Relaxed surfaces of Bi8Se9 (R-3m)

Miller indices refer to the conventional cell with roughly a = 4.2 Å, c = 102.7 Å. A slab's termination, or an adsorbate's site, needn't be the most stable one. Unless it was free, the lattice is the bulk crystal's, which may come from another functional.

A (0 1 -1 17) slab (24 Bi and 27 Se atoms), relaxed in RPBE with the first 17 atoms held:
51
Lattice="4.193 0 0 2.0965 39.3571 0 0 0 21.2358" pbc="T T F"
Se 2.096 22.812 10.325
Se 4.193 11.319 10.376
Se 4.193 39.186 10.429
Bi 4.193 20.822 10.525
Bi 2.096 4.806 10.642
Se 4.193 7.083 10.618
Bi 2.096 9.359 10.594
Bi 4.193 16.286 10.583
Se 2.096 18.58 10.57
Bi 2.096 27.856 10.579
Bi 4.193 25.667 10.657
Bi 2.096 32.701 10.711
Se 4.193 34.942 10.666
Bi 2.096 37.237 10.653
Se 2.096 14.336 10.807
Se 4.193 2.847 10.86
Se 4.193 30.711 10.91
Se 4.193 1.674 7.084
Se 2.096 13.188 7.085
Bi 2.096 27.821 7.417
Bi 4.193 11.44 7.519
Bi 2.096 23.002 7.455
Se 4.193 24.889 7.453
Bi 4.193 39.316 7.543
Se 2.096 8.928 7.607
Se 4.193 16.454 7.636
Bi 2.096 18.372 7.576
Se 4.193 20.646 7.578
Bi 4.193 6.835 7.661
Bi 4.193 34.732 7.684
Se 2.096 36.777 7.711
Se 2.096 4.834 7.778
Se 2.096 32.688 7.775
Bi 4.193 29.948 7.855
Bi 2.096 23.574 13.381
Se 2.096 9.332 13.458
Se 4.193 16.746 13.524
Se 4.193 20.835 13.461
Se 2.096 5.237 13.629
Bi 4.193 7.331 13.574
Bi 2.096 18.79 13.552
Se 2.096 37.069 13.6
Bi 4.193 2.726 13.717
Bi 2.096 14.207 13.693
Se 2.096 32.877 13.658
Bi 4.193 35.15 13.66
Bi 4.193 25.702 13.819
Se 2.096 28.633 13.783
Bi 4.193 30.52 13.781
Se 2.096 0.977 14.151
Se 4.193 12.491 14.152

A (0 1 -1 17) slab (24 Bi and 27 Se atoms), relaxed in RPBE with the first 31 atoms held:
51
Lattice="4.193 0 0 2.0965 39.3571 0 0 0 21.2358" pbc="T T F"
Se 4.193 1.674 5.834
Se 2.096 13.188 5.835
Bi 2.096 23.002 6.205
Se 4.193 24.889 6.203
Bi 2.096 27.821 6.167
Bi 4.193 11.44 6.269
Bi 2.096 18.372 6.326
Se 4.193 20.646 6.328
Bi 4.193 39.316 6.293
Bi 4.193 6.835 6.411
Se 2.096 8.928 6.357
Se 4.193 16.454 6.386
Bi 4.193 34.732 6.434
Se 2.096 4.834 6.528
Se 2.096 32.688 6.525
Se 2.096 36.777 6.461
Bi 4.193 29.948 6.605
Se 4.193 11.319 9.126
Se 2.096 22.812 9.075
Se 4.193 39.186 9.179
Bi 2.096 9.359 9.344
Bi 4.193 16.286 9.333
Se 2.096 18.58 9.32
Bi 4.193 20.822 9.275
Bi 2.096 27.856 9.329
Bi 2.096 4.806 9.392
Se 4.193 7.083 9.368
Bi 4.193 25.667 9.407
Se 4.193 34.942 9.416
Bi 2.096 37.237 9.403
Bi 2.096 32.701 9.461
Se 2.096 14.337 9.625
Se 4.193 30.631 9.559
Se 4.193 2.835 9.7
Bi 2.096 23.567 12.127
Se 2.096 9.35 12.203
Se 4.193 20.848 12.209
Bi 4.193 7.345 12.326
Se 4.193 16.762 12.274
Bi 2.096 18.801 12.304
Se 2.096 5.261 12.377
Se 2.096 32.847 12.396
Bi 4.193 35.132 12.413
Se 2.096 37.048 12.355
Bi 4.193 2.743 12.546
Bi 2.096 14.233 12.505
Se 2.096 28.601 12.507
Bi 4.193 30.482 12.464
Bi 4.193 25.691 12.573
Se 2.096 0.992 12.967
Se 4.193 12.516 12.961

A (0 1 -1 17) slab with O added as an adsorbate (48 Bi, 1 O and 54 Se atoms), relaxed in RPBE with the first 62 atoms held:
103
Lattice="8.3859 0 0 2.0965 39.3571 0 0 0 21.2358" pbc="T T F"
Se 4.193 1.674 5.834
Se 8.386 1.674 5.834
Se 2.096 13.188 5.835
Se 6.289 13.188 5.835
Bi 2.096 23.002 6.205
Bi 6.289 23.002 6.205
Se 4.193 24.889 6.203
Se 8.386 24.889 6.203
Bi 2.096 27.821 6.167
Bi 6.289 27.821 6.167
Bi 4.193 11.44 6.269
Bi 8.386 11.44 6.269
Bi 2.096 18.372 6.326
Bi 6.289 18.372 6.326
Se 4.193 20.646 6.328
Se 8.386 20.646 6.328
Bi 4.193 39.316 6.293
Bi 8.386 39.316 6.293
Bi 4.193 6.835 6.411
Bi 8.386 6.835 6.411
Se 2.096 8.928 6.357
Se 6.289 8.928 6.357
Se 4.193 16.454 6.386
Se 8.386 16.454 6.386
Bi 4.193 34.732 6.434
Bi 8.386 34.732 6.434
Se 2.096 4.834 6.528
Se 6.289 4.834 6.528
Se 2.096 32.688 6.525
Se 6.289 32.688 6.525
Se 2.096 36.777 6.461
Se 6.289 36.777 6.461
Bi 4.193 29.948 6.605
Bi 8.386 29.948 6.605
Se 4.193 11.319 9.126
Se 8.386 11.319 9.126
Se 2.096 22.812 9.075
Se 6.289 22.812 9.075
Se 4.193 39.186 9.179
Se 8.386 39.186 9.179
Bi 2.096 9.359 9.344
Bi 6.289 9.359 9.344
Bi 4.193 16.286 9.333
Bi 8.386 16.286 9.333
Se 2.096 18.58 9.32
Se 6.289 18.58 9.32
Bi 4.193 20.822 9.275
Bi 8.386 20.822 9.275
Bi 2.096 27.856 9.329
Bi 6.289 27.856 9.329
Bi 2.096 4.806 9.392
Bi 6.289 4.806 9.392
Se 4.193 7.083 9.368
Se 8.386 7.083 9.368
Bi 4.193 25.667 9.407
Bi 8.386 25.667 9.407
Se 4.193 34.942 9.416
Se 8.386 34.942 9.416
Bi 2.096 37.237 9.403
Bi 6.289 37.237 9.403
Bi 2.096 32.701 9.461
Bi 6.289 32.701 9.461
Se 4.198 30.627 9.555
Se 8.394 30.623 9.552
Se 4.193 2.835 9.707
Se 8.386 2.836 9.707
Se 2.085 14.346 9.704
Se 6.266 14.348 9.701
O 9.057 25.295 11.586
Se 2.093 9.365 12.202
Se 6.285 9.365 12.202
Se 4.044 20.949 12.237
Se 8.078 21.222 12.244
Bi 4.194 7.352 12.326
Bi 8.387 7.359 12.326
Se 4.063 16.925 12.349
Se 8.273 16.872 12.306
Bi 2.072 18.855 12.347
Bi 6.229 18.949 12.303
Bi 2.125 23.672 12.288
Se 2.094 5.274 12.38
Se 6.286 5.273 12.38
Se 2.13 32.838 12.398
Se 6.298 32.843 12.399
Bi 4.203 35.118 12.414
Bi 8.393 35.135 12.416
Se 2.104 37.049 12.352
Se 6.305 37.049 12.354
Bi 4.61 25.467 12.52
Se 2.118 28.585 12.544
Se 6.347 28.586 12.533
Bi 4.216 30.459 12.463
Bi 8.425 30.462 12.468
Bi 4.193 2.759 12.552
Bi 8.387 2.757 12.553
Bi 2.028 14.332 12.573
Bi 6.251 14.32 12.575
Se 2.096 1.006 12.976
Se 6.289 1.008 12.978
Se 8.311 12.605 13.047
Se 4.117 12.638 13.074
Bi 6.415 23.221 13.604
Bi 8.517 25.444 13.715

A (0 1 -1 17) slab with O added as an adsorbate (48 Bi, 1 O and 54 Se atoms), relaxed in RPBE with the first 62 atoms held:
103
Lattice="8.3859 0 0 2.0965 39.3571 0 0 0 21.2358" pbc="T T F"
Se 4.193 1.674 5.834
Se 8.386 1.674 5.834
Se 2.096 13.188 5.835
Se 6.289 13.188 5.835
Bi 2.096 23.002 6.205
Bi 6.289 23.002 6.205
Se 4.193 24.889 6.203
Se 8.386 24.889 6.203
Bi 2.096 27.821 6.167
Bi 6.289 27.821 6.167
Bi 4.193 11.44 6.269
Bi 8.386 11.44 6.269
Bi 2.096 18.372 6.326
Bi 6.289 18.372 6.326
Se 4.193 20.646 6.328
Se 8.386 20.646 6.328
Bi 4.193 39.316 6.293
Bi 8.386 39.316 6.293
Bi 4.193 6.835 6.411
Bi 8.386 6.835 6.411
Se 2.096 8.928 6.357
Se 6.289 8.928 6.357
Se 4.193 16.454 6.386
Se 8.386 16.454 6.386
Bi 4.193 34.732 6.434
Bi 8.386 34.732 6.434
Se 2.096 4.834 6.528
Se 6.289 4.834 6.528
Se 2.096 32.688 6.525
Se 6.289 32.688 6.525
Se 2.096 36.777 6.461
Se 6.289 36.777 6.461
Bi 4.193 29.948 6.605
Bi 8.386 29.948 6.605
Se 4.193 11.319 9.126
Se 8.386 11.319 9.126
Se 2.096 22.812 9.075
Se 6.289 22.812 9.075
Se 4.193 39.186 9.179
Se 8.386 39.186 9.179
Bi 2.096 9.359 9.344
Bi 6.289 9.359 9.344
Bi 4.193 16.286 9.333
Bi 8.386 16.286 9.333
Se 2.096 18.58 9.32
Se 6.289 18.58 9.32
Bi 4.193 20.822 9.275
Bi 8.386 20.822 9.275
Bi 2.096 27.856 9.329
Bi 6.289 27.856 9.329
Bi 2.096 4.806 9.392
Bi 6.289 4.806 9.392
Se 4.193 7.083 9.368
Se 8.386 7.083 9.368
Bi 4.193 25.667 9.407
Bi 8.386 25.667 9.407
Se 4.193 34.942 9.416
Se 8.386 34.942 9.416
Bi 2.096 37.237 9.403
Bi 6.289 37.237 9.403
Bi 2.096 32.701 9.461
Bi 6.289 32.701 9.461
Se 4.179 30.62 9.587
Se 8.41 30.627 9.643
Se 4.193 2.836 9.71
Se 8.386 2.835 9.71
Se 6.288 14.34 9.687
Se 2.091 14.352 9.702
Se 2.096 9.367 12.203
Se 6.289 9.368 12.204
Bi 7.254 24.504 12.198
Bi 4.193 7.36 12.326
Bi 8.387 7.358 12.326
Se 4.197 16.842 12.336
Bi 6.253 18.733 12.324
Bi 2.091 18.989 12.332
Se 8.384 20.946 12.258
Se 4.044 21.133 12.255
Bi 1.862 23.247 12.278
Se 2.096 5.278 12.382
Se 6.29 5.278 12.381
Se 8.334 16.888 12.364
Bi 4.601 26.359 12.426
Se 2.136 32.982 12.421
Bi 4.211 35.268 12.434
Bi 8.408 35.259 12.429
Se 2.109 37.166 12.364
Se 6.311 37.17 12.358
Bi 9.287 26.831 12.535
Se 6.302 32.944 12.469
Bi 4.194 2.771 12.558
Bi 8.387 2.77 12.557
Bi 2.083 14.279 12.581
Bi 6.275 14.308 12.552
Bi 4.238 30.677 12.636
Bi 8.456 30.777 12.649
O 2.539 25.363 12.92
Se 2.097 1.022 12.994
Se 6.29 1.023 12.995
Se 4.171 12.585 13.029
Se 8.379 12.587 13.034
Se 6.375 28.817 13.113
Se 2.157 29.361 13.996

A (0 1 -1 17) slab (48 Bi and 54 Se atoms), relaxed in RPBE with the first 62 atoms held:
102
Lattice="8.3859 0 0 2.0965 39.3571 0 0 0 21.2358" pbc="T T F"
Se 4.193 1.674 5.834
Se 8.386 1.674 5.834
Se 2.096 13.188 5.835
Se 6.289 13.188 5.835
Bi 2.096 23.002 6.205
Bi 6.289 23.002 6.205
Se 4.193 24.889 6.203
Se 8.386 24.889 6.203
Bi 2.096 27.821 6.167
Bi 6.289 27.821 6.167
Bi 4.193 11.44 6.269
Bi 8.386 11.44 6.269
Bi 2.096 18.372 6.326
Bi 6.289 18.372 6.326
Se 4.193 20.646 6.328
Se 8.386 20.646 6.328
Bi 4.193 39.316 6.293
Bi 8.386 39.316 6.293
Bi 4.193 6.835 6.411
Bi 8.386 6.835 6.411
Se 2.096 8.928 6.357
Se 6.289 8.928 6.357
Se 4.193 16.454 6.386
Se 8.386 16.454 6.386
Bi 4.193 34.732 6.434
Bi 8.386 34.732 6.434
Se 2.096 4.834 6.528
Se 6.289 4.834 6.528
Se 2.096 32.688 6.525
Se 6.289 32.688 6.525
Se 2.096 36.777 6.461
Se 6.289 36.777 6.461
Bi 4.193 29.948 6.605
Bi 8.386 29.948 6.605
Se 4.193 11.319 9.126
Se 8.386 11.319 9.126
Se 2.096 22.812 9.075
Se 6.289 22.812 9.075
Se 4.193 39.186 9.179
Se 8.386 39.186 9.179
Bi 2.096 9.359 9.344
Bi 6.289 9.359 9.344
Bi 4.193 16.286 9.333
Bi 8.386 16.286 9.333
Se 2.096 18.58 9.32
Se 6.289 18.58 9.32
Bi 4.193 20.822 9.275
Bi 8.386 20.822 9.275
Bi 2.096 27.856 9.329
Bi 6.289 27.856 9.329
Bi 2.096 4.806 9.392
Bi 6.289 4.806 9.392
Se 4.193 7.083 9.368
Se 8.386 7.083 9.368
Bi 4.193 25.667 9.407
Bi 8.386 25.667 9.407
Se 4.193 34.942 9.416
Se 8.386 34.942 9.416
Bi 2.096 37.237 9.403
Bi 6.289 37.237 9.403
Bi 2.096 32.701 9.461
Bi 6.289 32.701 9.461
Se 4.196 30.629 9.556
Se 8.393 30.624 9.558
Se 4.193 2.835 9.704
Se 8.386 2.835 9.704
Se 2.094 14.338 9.658
Se 6.274 14.346 9.672
Bi 2.208 23.52 12.103
Se 2.094 9.36 12.203
Se 6.286 9.36 12.203
Se 4.162 20.878 12.229
Se 8.166 21.097 12.21
Bi 4.194 7.351 12.326
Bi 8.386 7.351 12.325
Se 4.111 16.847 12.342
Se 8.353 16.808 12.289
Bi 2.113 18.792 12.327
Bi 6.259 18.898 12.311
Se 2.094 5.27 12.379
Se 6.288 5.27 12.38
Se 2.108 32.852 12.393
Se 6.303 32.854 12.397
Bi 4.2 35.137 12.416
Bi 8.392 35.138 12.416
Se 2.104 37.059 12.351
Se 6.296 37.058 12.351
Bi 2.054 14.285 12.528
Bi 6.276 14.268 12.549
Bi 4.461 25.449 12.503
Se 6.309 28.61 12.507
Bi 4.215 30.486 12.463
Bi 8.412 30.474 12.468
Bi 4.193 2.754 12.55
Bi 8.386 2.754 12.55
Bi 8.515 25.665 12.576
Se 2.127 28.604 12.552
Se 2.096 1.003 12.972
Se 6.289 1.003 12.972
Se 8.342 12.547 12.991
Se 4.159 12.58 13.015
Bi 6.601 23.42 13.286

A (0 1 -1 17) slab with CO added as an adsorbate (48 Bi, 1 C, 1 O and 54 Se atoms), relaxed in RPBE with the first 62 atoms held:
104
Lattice="8.3859 0 0 2.0965 39.3571 0 0 0 21.2358" pbc="T T F"
Se 4.193 1.674 5.834
Se 8.386 1.674 5.834
Se 2.096 13.188 5.835
Se 6.289 13.188 5.835
Bi 2.096 23.002 6.205
Bi 6.289 23.002 6.205
Se 4.193 24.889 6.203
Se 8.386 24.889 6.203
Bi 2.096 27.821 6.167
Bi 6.289 27.821 6.167
Bi 4.193 11.44 6.269
Bi 8.386 11.44 6.269
Bi 2.096 18.372 6.326
Bi 6.289 18.372 6.326
Se 4.193 20.646 6.328
Se 8.386 20.646 6.328
Bi 4.193 39.316 6.293
Bi 8.386 39.316 6.293
Bi 4.193 6.835 6.411
Bi 8.386 6.835 6.411
Se 2.096 8.928 6.357
Se 6.289 8.928 6.357
Se 4.193 16.454 6.386
Se 8.386 16.454 6.386
Bi 4.193 34.732 6.434
Bi 8.386 34.732 6.434
Se 2.096 4.834 6.528
Se 6.289 4.834 6.528
Se 2.096 32.688 6.525
Se 6.289 32.688 6.525
Se 2.096 36.777 6.461
Se 6.289 36.777 6.461
Bi 4.193 29.948 6.605
Bi 8.386 29.948 6.605
Se 4.193 11.319 9.126
Se 8.386 11.319 9.126
Se 2.096 22.812 9.075
Se 6.289 22.812 9.075
Se 4.193 39.186 9.179
Se 8.386 39.186 9.179
Bi 2.096 9.359 9.344
Bi 6.289 9.359 9.344
Bi 4.193 16.286 9.333
Bi 8.386 16.286 9.333
Se 2.096 18.58 9.32
Se 6.289 18.58 9.32
Bi 4.193 20.822 9.275
Bi 8.386 20.822 9.275
Bi 2.096 27.856 9.329
Bi 6.289 27.856 9.329
Bi 2.096 4.806 9.392
Bi 6.289 4.806 9.392
Se 4.193 7.083 9.368
Se 8.386 7.083 9.368
Bi 4.193 25.667 9.407
Bi 8.386 25.667 9.407
Se 4.193 34.942 9.416
Se 8.386 34.942 9.416
Bi 2.096 37.237 9.403
Bi 6.289 37.237 9.403
Bi 2.096 32.701 9.461
Bi 6.289 32.701 9.461
Se 2.097 14.337 9.624
Se 6.29 14.337 9.624
Se 4.193 30.628 9.557
Se 8.386 30.628 9.557
Se 4.193 2.834 9.7
Se 8.386 2.834 9.7
Bi 2.096 23.559 12.131
Bi 6.289 23.56 12.131
Se 2.095 9.352 12.202
Se 6.291 9.352 12.202
Se 4.193 20.848 12.209
Se 8.386 20.848 12.208
Bi 4.193 7.342 12.324
Bi 8.386 7.347 12.325
Se 4.193 16.758 12.277
Se 8.386 16.757 12.277
Bi 2.097 18.798 12.299
Bi 6.289 18.798 12.299
Se 2.097 5.261 12.378
Se 6.289 5.261 12.378
Se 2.096 32.837 12.395
Se 6.289 32.837 12.395
Bi 4.194 35.13 12.415
Bi 8.387 35.13 12.415
Se 2.096 37.047 12.355
Se 6.289 37.047 12.355
Bi 4.193 2.749 12.545
Bi 8.386 2.748 12.546
Bi 2.096 14.231 12.504
Bi 6.29 14.231 12.504
Se 2.097 28.593 12.501
Se 6.29 28.593 12.501
Bi 4.194 30.476 12.464
Bi 8.387 30.476 12.464
Bi 4.193 25.684 12.568
Bi 8.386 25.684 12.568
Se 2.097 0.996 12.968
Se 6.29 0.996 12.968
Se 4.193 12.513 12.959
Se 8.386 12.513 12.958
C 4.198 8.688 16.221
O 4.203 9.442 17.075

A (0 1 -1 17) slab with CO added as an adsorbate (48 Bi, 1 C, 1 O and 54 Se atoms), relaxed in RPBE with the first 62 atoms held:
104
Lattice="8.3859 0 0 2.0965 39.3571 0 0 0 21.2358" pbc="T T F"
Se 4.193 1.674 5.834
Se 8.386 1.674 5.834
Se 2.096 13.188 5.835
Se 6.289 13.188 5.835
Bi 2.096 23.002 6.205
Bi 6.289 23.002 6.205
Se 4.193 24.889 6.203
Se 8.386 24.889 6.203
Bi 2.096 27.821 6.167
Bi 6.289 27.821 6.167
Bi 4.193 11.44 6.269
Bi 8.386 11.44 6.269
Bi 2.096 18.372 6.326
Bi 6.289 18.372 6.326
Se 4.193 20.646 6.328
Se 8.386 20.646 6.328
Bi 4.193 39.316 6.293
Bi 8.386 39.316 6.293
Bi 4.193 6.835 6.411
Bi 8.386 6.835 6.411
Se 2.096 8.928 6.357
Se 6.289 8.928 6.357
Se 4.193 16.454 6.386
Se 8.386 16.454 6.386
Bi 4.193 34.732 6.434
Bi 8.386 34.732 6.434
Se 2.096 4.834 6.528
Se 6.289 4.834 6.528
Se 2.096 32.688 6.525
Se 6.289 32.688 6.525
Se 2.096 36.777 6.461
Se 6.289 36.777 6.461
Bi 4.193 29.948 6.605
Bi 8.386 29.948 6.605
Se 4.193 11.319 9.126
Se 8.386 11.319 9.126
Se 2.096 22.812 9.075
Se 6.289 22.812 9.075
Se 4.193 39.186 9.179
Se 8.386 39.186 9.179
Bi 2.096 9.359 9.344
Bi 6.289 9.359 9.344
Bi 4.193 16.286 9.333
Bi 8.386 16.286 9.333
Se 2.096 18.58 9.32
Se 6.289 18.58 9.32
Bi 4.193 20.822 9.275
Bi 8.386 20.822 9.275
Bi 2.096 27.856 9.329
Bi 6.289 27.856 9.329
Bi 2.096 4.806 9.392
Bi 6.289 4.806 9.392
Se 4.193 7.083 9.368
Se 8.386 7.083 9.368
Bi 4.193 25.667 9.407
Bi 8.386 25.667 9.407
Se 4.193 34.942 9.416
Se 8.386 34.942 9.416
Bi 2.096 37.237 9.403
Bi 6.289 37.237 9.403
Bi 2.096 32.701 9.461
Bi 6.289 32.701 9.461
Se 6.29 14.338 9.648
Se 4.194 30.629 9.566
Se 8.385 30.629 9.566
Se 4.193 2.834 9.702
Se 8.386 2.833 9.703
Se 2.097 14.345 9.665
Se 2.097 9.357 12.203
Se 6.289 9.358 12.203
Se 4.15 20.93 12.194
Se 8.43 20.93 12.194
Bi 6.289 23.577 12.167
Bi 4.193 7.35 12.325
Bi 8.386 7.351 12.325
Se 4.215 16.82 12.296
Se 8.364 16.819 12.296
Bi 6.29 18.818 12.292
Bi 2.097 18.87 12.304
Se 2.097 5.265 12.38
Se 6.29 5.265 12.379
Se 2.096 32.835 12.415
Se 6.29 32.853 12.402
Bi 4.198 35.15 12.421
Bi 8.382 35.149 12.421
Se 2.096 37.06 12.359
Se 6.289 37.063 12.365
Bi 4.193 2.754 12.547
Bi 8.386 2.753 12.547
Bi 2.097 14.267 12.544
Bi 6.29 14.275 12.523
Bi 4.294 25.817 12.536
Bi 8.285 25.816 12.537
Bi 4.181 30.512 12.473
Bi 8.397 30.513 12.473
Se 2.097 28.632 12.556
Se 6.289 28.611 12.606
Se 2.097 1.002 12.972
Se 6.29 1.001 12.972
Se 4.188 12.558 12.995
Se 8.392 12.557 12.994
Bi 2.097 23.61 13.07
C 2.098 24.851 15.023
O 2.097 25.37 16.056

A (0 1 -1 17) slab with N added as an adsorbate (48 Bi, 1 N and 54 Se atoms), relaxed in RPBE with the first 62 atoms held:
103
Lattice="8.3859 0 0 2.0965 39.3571 0 0 0 21.2358" pbc="T T F"
Se 4.193 1.674 5.834
Se 8.386 1.674 5.834
Se 2.096 13.188 5.835
Se 6.289 13.188 5.835
Bi 2.096 23.002 6.205
Bi 6.289 23.002 6.205
Se 4.193 24.889 6.203
Se 8.386 24.889 6.203
Bi 2.096 27.821 6.167
Bi 6.289 27.821 6.167
Bi 4.193 11.44 6.269
Bi 8.386 11.44 6.269
Bi 2.096 18.372 6.326
Bi 6.289 18.372 6.326
Se 4.193 20.646 6.328
Se 8.386 20.646 6.328
Bi 4.193 39.316 6.293
Bi 8.386 39.316 6.293
Bi 4.193 6.835 6.411
Bi 8.386 6.835 6.411
Se 2.096 8.928 6.357
Se 6.289 8.928 6.357
Se 4.193 16.454 6.386
Se 8.386 16.454 6.386
Bi 4.193 34.732 6.434
Bi 8.386 34.732 6.434
Se 2.096 4.834 6.528
Se 6.289 4.834 6.528
Se 2.096 32.688 6.525
Se 6.289 32.688 6.525
Se 2.096 36.777 6.461
Se 6.289 36.777 6.461
Bi 4.193 29.948 6.605
Bi 8.386 29.948 6.605
Se 4.193 11.319 9.126
Se 8.386 11.319 9.126
Se 2.096 22.812 9.075
Se 6.289 22.812 9.075
Se 4.193 39.186 9.179
Se 8.386 39.186 9.179
Bi 2.096 9.359 9.344
Bi 6.289 9.359 9.344
Bi 4.193 16.286 9.333
Bi 8.386 16.286 9.333
Se 2.096 18.58 9.32
Se 6.289 18.58 9.32
Bi 4.193 20.822 9.275
Bi 8.386 20.822 9.275
Bi 2.096 27.856 9.329
Bi 6.289 27.856 9.329
Bi 2.096 4.806 9.392
Bi 6.289 4.806 9.392
Se 4.193 7.083 9.368
Se 8.386 7.083 9.368
Bi 4.193 25.667 9.407
Bi 8.386 25.667 9.407
Se 4.193 34.942 9.416
Se 8.386 34.942 9.416
Bi 2.096 37.237 9.403
Bi 6.289 37.237 9.403
Bi 2.096 32.701 9.461
Bi 6.289 32.701 9.461
Se 4.193 30.628 9.557
Se 8.386 30.625 9.553
Se 4.193 2.835 9.703
Se 8.386 2.836 9.704
Se 2.099 14.34 9.671
Se 6.287 14.341 9.673
N 8.387 20.232 11.72
Se 4.191 20.891 12.146
Bi 1.997 23.378 12.142
Bi 6.395 23.365 12.144
Se 2.095 9.364 12.202
Se 6.291 9.364 12.202
Se 4.191 16.93 12.227
Bi 4.193 7.356 12.324
Bi 8.386 7.357 12.325
Se 8.385 16.771 12.291
Se 2.098 5.272 12.378
Se 6.288 5.272 12.377
Bi 1.942 18.93 12.422
Bi 6.454 18.927 12.42
Se 2.094 32.836 12.396
Se 6.29 32.836 12.396
Bi 4.193 35.124 12.415
Bi 8.386 35.127 12.415
Se 2.097 37.045 12.355
Se 6.289 37.045 12.355
Bi 4.193 2.756 12.548
Bi 2.122 14.302 12.545
Bi 8.383 25.636 12.521
Se 2.1 28.582 12.508
Se 6.284 28.581 12.507
Bi 4.193 30.468 12.464
Bi 8.387 30.452 12.459
Bi 8.386 2.757 12.551
Bi 6.267 14.306 12.55
Bi 4.2 25.413 12.558
Se 2.096 1.004 12.971
Se 6.29 1.004 12.971
Se 4.193 12.563 13
Se 8.386 12.614 13.022
Se 8.39 21.039 13.449

A (0 1 -1 17) slab with N added as an adsorbate (48 Bi, 1 N and 54 Se atoms), relaxed in RPBE with the first 62 atoms held:
103
Lattice="8.3859 0 0 2.0965 39.3571 0 0 0 21.2358" pbc="T T F"
Se 4.193 1.674 5.834
Se 8.386 1.674 5.834
Se 2.096 13.188 5.835
Se 6.289 13.188 5.835
Bi 2.096 23.002 6.205
Bi 6.289 23.002 6.205
Se 4.193 24.889 6.203
Se 8.386 24.889 6.203
Bi 2.096 27.821 6.167
Bi 6.289 27.821 6.167
Bi 4.193 11.44 6.269
Bi 8.386 11.44 6.269
Bi 2.096 18.372 6.326
Bi 6.289 18.372 6.326
Se 4.193 20.646 6.328
Se 8.386 20.646 6.328
Bi 4.193 39.316 6.293
Bi 8.386 39.316 6.293
Bi 4.193 6.835 6.411
Bi 8.386 6.835 6.411
Se 2.096 8.928 6.357
Se 6.289 8.928 6.357
Se 4.193 16.454 6.386
Se 8.386 16.454 6.386
Bi 4.193 34.732 6.434
Bi 8.386 34.732 6.434
Se 2.096 4.834 6.528
Se 6.289 4.834 6.528
Se 2.096 32.688 6.525
Se 6.289 32.688 6.525
Se 2.096 36.777 6.461
Se 6.289 36.777 6.461
Bi 4.193 29.948 6.605
Bi 8.386 29.948 6.605
Se 4.193 11.319 9.126
Se 8.386 11.319 9.126
Se 2.096 22.812 9.075
Se 6.289 22.812 9.075
Se 4.193 39.186 9.179
Se 8.386 39.186 9.179
Bi 2.096 9.359 9.344
Bi 6.289 9.359 9.344
Bi 4.193 16.286 9.333
Bi 8.386 16.286 9.333
Se 2.096 18.58 9.32
Se 6.289 18.58 9.32
Bi 4.193 20.822 9.275
Bi 8.386 20.822 9.275
Bi 2.096 27.856 9.329
Bi 6.289 27.856 9.329
Bi 2.096 4.806 9.392
Bi 6.289 4.806 9.392
Se 4.193 7.083 9.368
Se 8.386 7.083 9.368
Bi 4.193 25.667 9.407
Bi 8.386 25.667 9.407
Se 4.193 34.942 9.416
Se 8.386 34.942 9.416
Bi 2.096 37.237 9.403
Bi 6.289 37.237 9.403
Bi 2.096 32.701 9.461
Bi 6.289 32.701 9.461
Se 4.196 30.631 9.591
Se 8.384 30.631 9.593
Se 4.193 2.837 9.706
Se 8.386 2.836 9.707
Se 2.097 14.35 9.69
Se 6.289 14.345 9.692
Bi 2.092 23.009 12.074
Se 2.096 9.363 12.204
Se 6.291 9.363 12.204
Bi 8.386 7.349 12.328
Bi 4.194 7.351 12.329
Bi 6.289 18.7 12.333
Bi 6.312 23.852 12.323
Se 2.097 5.275 12.383
Se 6.29 5.275 12.383
Se 4.198 16.841 12.367
Se 8.381 16.849 12.368
Bi 2.096 18.905 12.39
Se 4.195 21.019 12.355
Se 8.379 20.99 12.358
Se 2.097 32.872 12.415
Se 6.29 32.899 12.411
Bi 4.194 35.187 12.424
Bi 8.385 35.184 12.424
Se 2.097 37.096 12.358
Se 6.29 37.099 12.36
Bi 4.212 30.57 12.504
Bi 8.373 30.577 12.504
Bi 4.193 2.757 12.553
Bi 8.386 2.758 12.554
Bi 2.1 14.256 12.567
Bi 6.285 14.273 12.557
Bi 4.048 25.972 12.604
Bi 8.581 25.972 12.614
Se 6.292 28.638 12.649
Se 2.097 28.743 12.727
Se 2.097 1.007 12.976
Se 6.29 1.007 12.977
Se 4.189 12.553 13.011
Se 8.387 12.562 13.019
N 2.123 24.853 13.226
